Relaxed structures: GaAs0.25Sb0.75/In0.3125Al0.125Ga0.5625As0.5Sb0.5 on GaSb(001)

Each layer is strained to the substrate's lattice, and an alloy is one quasirandom cell.

Bulk In0.3125Al0.125Ga0.5625As0.5Sb0.5, strained in its (001) plane (2 Al, 8 As, 9 Ga, 5 In and 8 Sb atoms), relaxed in r2SCAN+rVV10:
32
Lattice="8.6394 0 0 0 8.6394 0 0 0 11.8394" pbc="T T T"
Ga 4.434 0.07 0.759
Ga 4.336 4.259 0.839
Ga 0.002 4.352 0.92
Al 8.512 8.599 0.861
As 2.199 4.287 2.222
As 6.456 4.399 2.165
As 6.427 8.555 2.215
Sb 2.213 0.02 2.254
Ga 6.362 6.442 3.54
In 6.463 2.189 3.63
Ga 2.296 6.343 3.623
Al 2.195 2.298 3.73
As 0.08 2.217 5.025
As 4.371 6.344 5.027
Sb 8.609 6.448 4.952
As 4.262 2.295 5.123
In 4.328 8.612 6.435
In 8.631 0.091 6.544
Ga 4.411 4.341 6.558
In 8.521 4.252 6.669
Sb 2.27 4.377 8.113
Sb 6.439 0.037 8.247
As 6.337 4.28 8.163
Sb 2.195 8.578 8.192
Ga 6.445 6.345 9.571
Ga 6.344 2.288 9.703
Ga 2.176 6.453 9.687
In 2.283 2.179 9.816
Sb 8.609 6.432 11.134
Sb 4.34 6.455 11.168
As 4.449 2.195 11.296
Sb 8.513 2.199 11.253

A superlattice of the two layers (4 Al, 20 As, 38 Ga, 6 In and 28 Sb atoms), relaxed in r2SCAN:
96
Lattice="8.6394 0 0 0 8.6394 0 0 0 35.4345" pbc="T T T"
Ga 0.013 4.252 0.619
Ga 4.31 4.315 0.603
Ga 4.206 0.028 0.653
Ga 0.126 0.07 0.668
As 2.154 0.022 2.137
Sb 6.495 0.03 2.084
Sb 2.153 4.323 2.145
Sb 6.49 4.291 2.124
Ga 2.09 2.076 3.609
Ga 6.49 6.495 3.588
Ga 2.152 6.589 3.556
Ga 6.565 2.143 3.679
As 0.017 2.139 5.069
Sb 4.314 2.14 5.097
Sb 0.007 6.499 5.116
Sb 4.317 6.505 5.109
Ga 0.012 4.197 6.532
Ga 4.325 0.022 6.647
Ga 0 0.121 6.553
Ga 4.313 4.303 6.611
Sb 2.144 0.045 8.123
Sb 6.5 0.048 8.132
Sb 2.146 4.267 8.119
Sb 6.496 4.272 8.13
Ga 2.143 6.477 9.563
Ga 6.5 6.494 9.596
Ga 2.161 2.154 9.735
Ga 6.476 2.141 9.759
As 0.019 2.139 11.094
As 4.298 2.141 11.106
Sb 0.021 6.492 11.11
Sb 4.301 6.489 11.109
Ga 0.014 4.206 12.476
Ga 4.308 4.191 12.517
Ga 0.083 0.107 12.567
Ga 4.227 0.122 12.596
As 2.132 0.072 14.019
Sb 6.498 0.055 14.043
Sb 2.137 4.269 14.035
Sb 6.506 4.254 14.006
Ga 2.146 6.594 15.38
Ga 6.489 6.457 15.466
Ga 2.058 2.068 15.564
Ga 6.599 2.172 15.633
Sb 4.295 6.49 16.946
Sb 4.319 2.143 17.003
Sb 0.023 6.495 16.97
As 0.013 2.141 17.07
Al 8.564 0.068 18.494
Ga 0.044 4.259 18.46
Ga 4.272 4.32 18.49
Ga 4.39 8.63 18.497
As 6.472 4.379 19.741
As 2.169 4.286 19.901
As 6.461 8.567 19.852
Sb 2.19 0.014 19.99
Ga 6.41 6.426 21.169
In 6.456 2.2 21.282
Ga 2.246 6.332 21.332
Al 2.194 2.303 21.43
As 0.065 2.22 22.72
As 4.384 6.335 22.669
Sb 8.589 6.436 22.684
As 4.27 2.295 22.814
In 4.338 8.595 24.127
Ga 4.418 4.346 24.246
In 8.625 0.099 24.26
In 8.518 4.237 24.395
Sb 2.281 4.377 25.827
As 6.329 4.28 25.881
Sb 2.202 8.577 25.911
Sb 6.434 0.035 25.973
Ga 6.443 6.338 27.305
Ga 6.338 2.296 27.432
Ga 2.181 6.447 27.423
In 2.289 2.185 27.553
Sb 4.348 6.447 28.922
Sb 8.603 6.415 28.875
As 4.457 2.208 29.048
Sb 8.505 2.22 28.998
Ga 4.441 0.075 30.344
Al 8.495 8.599 30.414
Ga 4.35 4.261 30.472
Ga 8.628 4.359 30.556
Sb 2.189 0.025 31.787
As 6.439 8.555 31.81
As 2.203 4.293 31.855
As 6.451 4.407 31.867
Ga 2.293 6.397 33.205
Ga 6.354 6.498 33.232
In 6.479 2.144 33.293
Al 2.173 2.253 33.311
Sb 0.023 6.485 34.609
As 0.114 2.16 34.713
As 4.217 2.168 34.722
As 4.301 6.486 34.692
